Relaxed structures: Im-3m Ta(110) on Pnma Sb2Se3(100)

12 cells of Ta(110) on 2 of Sb2Se3(100), with [1-12] along [010]; the film is strained by +2.0% and −1.1% in the plane and −0.4% along its normal. The learned potential PET-MAD placed the film on the substrate, for up to three pairs of terminations. DFT then relaxed up to 6 Å on each side of the interface, with the rest of the substrate held and the rest of the film rigid, and the same atoms of each slab alone.

The strained slab of Im-3m Ta(110) alone (Ta60), relaxed in r2SCAN+rVV10:
60
Lattice="7.983 0 0 0 11.6356 0 0 0 22.4" pbc="T T F"
Ta 5.572 0.881 6.673
Ta 2.911 1.85 6.673
Ta 0.25 2.82 6.673
Ta 5.572 3.79 6.673
Ta 2.911 4.759 6.673
Ta 0.25 5.729 6.673
Ta 5.572 6.699 6.672
Ta 2.911 7.668 6.673
Ta 0.25 8.638 6.673
Ta 5.572 9.607 6.673
Ta 2.911 10.577 6.673
Ta 0.25 11.547 6.673
Ta 1.581 0.881 8.89
Ta 6.903 1.85 8.89
Ta 4.242 2.82 8.89
Ta 1.581 3.79 8.89
Ta 6.903 4.759 8.89
Ta 4.242 5.729 8.89
Ta 1.581 6.699 8.89
Ta 6.903 7.668 8.89
Ta 4.242 8.638 8.89
Ta 1.581 9.608 8.89
Ta 6.903 10.577 8.89
Ta 4.242 11.547 8.89
Ta 5.572 0.881 11.202
Ta 2.911 1.85 11.202
Ta 0.25 2.82 11.202
Ta 5.572 3.79 11.202
Ta 2.911 4.759 11.202
Ta 0.25 5.729 11.202
Ta 5.572 6.698 11.202
Ta 2.911 7.668 11.202
Ta 0.25 8.638 11.202
Ta 5.572 9.607 11.202
Ta 2.911 10.577 11.202
Ta 0.25 11.547 11.202
Ta 1.581 0.881 13.558
Ta 6.902 1.85 13.558
Ta 4.241 2.82 13.558
Ta 1.581 3.79 13.558
Ta 6.902 4.759 13.558
Ta 4.241 5.729 13.558
Ta 1.581 6.699 13.558
Ta 6.902 7.668 13.558
Ta 4.241 8.638 13.558
Ta 1.581 9.607 13.558
Ta 6.902 10.577 13.558
Ta 4.241 11.547 13.558
Ta 5.572 0.877 15.754
Ta 2.911 1.847 15.754
Ta 0.25 2.816 15.754
Ta 5.572 3.786 15.754
Ta 2.911 4.756 15.754
Ta 0.25 5.725 15.754
Ta 5.572 6.695 15.754
Ta 2.911 7.665 15.754
Ta 0.25 8.634 15.754
Ta 5.572 9.604 15.754
Ta 2.911 10.573 15.754
Ta 0.25 11.543 15.754
